Relaxed structures: Cd0.5625Mg0.4375Se/MgS0.75Te0.25 on MgSe(001)

Each layer is strained to the substrate's lattice, and an alloy is one quasirandom cell.

Bulk MgS0.75Te0.25, strained in its (001) plane (16 Mg, 12 S and 4 Te atoms), relaxed in r2SCAN+rVV10:
32
Lattice="8.3919 0 0 0 8.3919 0 0 0 11.3651" pbc="T T T"
Mg 0.196 4.194 0.554
Mg 3.997 4.175 0.594
Mg 0.032 0.028 0.709
Mg 4.141 8.367 0.754
S 2.062 0.026 2.086
S 6.314 0.038 2.051
S 2.072 4.163 2.091
Te 6.313 4.16 2.057
Mg 1.938 6.296 3.319
Mg 2.091 2.087 3.449
Mg 6.468 6.467 3.522
Mg 6.299 1.929 3.67
S 0.086 2.078 4.905
S 4.115 2.075 4.895
S 0.087 6.327 4.923
Te 4.129 6.318 4.93
Mg 0.194 4.194 6.24
Mg 0.195 0.022 6.278
Mg 4.006 0.188 6.446
Mg 4.046 4.013 6.407
S 2.053 0.033 7.874
Te 6.334 0.022 7.868
S 2.072 4.168 7.867
Te 6.353 4.171 7.867
Mg 2.058 2.081 9.237
Mg 2.098 6.32 9.192
Mg 6.293 2.099 9.629
Mg 6.292 6.29 9.58
S 4.073 2.042 10.716
S 0.1 2.069 10.715
S 0.111 6.339 10.707
S 4.085 6.314 10.709

A superlattice of the two layers (13 Cd, 35 Mg, 18 S, 24 Se and 6 Te atoms), relaxed in r2SCAN:
96
Lattice="8.3919 0 0 0 8.3919 0 0 0 35.5876" pbc="T T T"
Cd 8.365 4.186 0.634
Cd 0.027 0.003 0.73
Mg 4.21 3.989 0.798
Cd 4.175 0.124 0.875
Se 2.103 4.215 2.235
Se 6.281 4.152 2.289
Se 6.342 0.018 2.392
Se 2.053 8.372 2.413
Mg 6.327 2.116 3.845
Mg 2.092 6.239 3.82
Mg 6.293 6.253 3.786
Cd 2.057 2.158 3.901
Se 4.202 6.215 5.278
Se 8.38 6.213 5.292
Se 4.264 2.156 5.365
Se 8.313 2.16 5.438
Cd 4.213 8.357 6.847
Mg 4.214 4.213 6.888
Mg 8.372 4.232 6.923
Cd 8.37 8.339 6.883
Se 2.107 4.198 8.344
Se 6.282 4.268 8.4
Se 2.109 8.376 8.445
Se 6.278 8.329 8.504
Cd 2.111 2.123 9.994
Cd 6.279 2.135 9.975
Cd 2.114 6.253 10.02
Mg 6.281 6.261 10
Se 8.331 6.267 11.521
Se 8.385 2.123 11.575
Se 4.201 2.168 11.617
Se 4.262 6.206 11.561
Cd 4.241 8.365 13.085
Cd 8.348 8.374 13.114
Mg 4.209 4.211 13.163
Cd 8.37 4.215 13.195
Se 2.108 8.316 14.637
Se 2.159 4.27 14.698
Se 6.223 4.21 14.758
Se 6.284 8.378 14.769
Cd 2.143 2.061 16.166
Mg 6.264 2.101 16.213
Mg 2.11 6.332 16.229
Mg 6.28 6.291 16.267
Se 8.362 2.063 17.672
Se 0.019 6.344 17.718
Se 4.238 2.051 17.786
Se 4.175 6.344 17.76
Mg 0.148 4.171 19.075
Mg 8.371 0.045 19.243
Mg 4.053 4.203 19.162
Mg 4.22 8.387 19.342
S 2.058 0.04 20.582
S 2.063 4.157 20.588
S 6.341 0.047 20.689
Te 6.336 4.161 20.679
Mg 1.929 6.3 21.828
Mg 2.084 2.088 21.988
Mg 6.486 6.468 22.13
Mg 6.312 1.939 22.286
S 0.109 2.072 23.485
S 4.098 2.075 23.459
S 0.119 6.322 23.489
Te 4.105 6.317 23.466
Mg 0.211 0.007 24.848
Mg 0.183 4.191 24.811
Mg 4.011 0.176 24.995
Mg 4.019 4.022 24.96
S 2.068 0.029 26.436
Te 6.338 0.024 26.43
S 2.062 4.172 26.43
Te 6.332 4.186 26.423
Mg 2.07 2.081 27.789
Mg 2.1 6.319 27.751
Mg 6.295 2.112 28.187
Mg 6.293 6.294 28.158
S 0.113 2.071 29.263
S 4.068 2.068 29.267
S 0.122 6.337 29.271
S 4.074 6.332 29.268
Mg 0.215 4.186 30.482
Mg 3.966 4.2 30.516
Mg 0.067 0.034 30.631
Mg 4.122 0.005 30.66
S 6.308 0.051 31.907
Te 6.303 4.162 31.926
S 2.076 0.037 32.048
S 2.07 4.165 32.052
Mg 1.952 6.303 33.292
Mg 2.094 2.091 33.445
Mg 6.456 6.484 33.358
Mg 6.277 1.927 33.523
S 0.005 2.053 34.783
S 4.174 2.105 34.834
S 0.018 6.333 34.79
Te 4.192 6.269 34.86
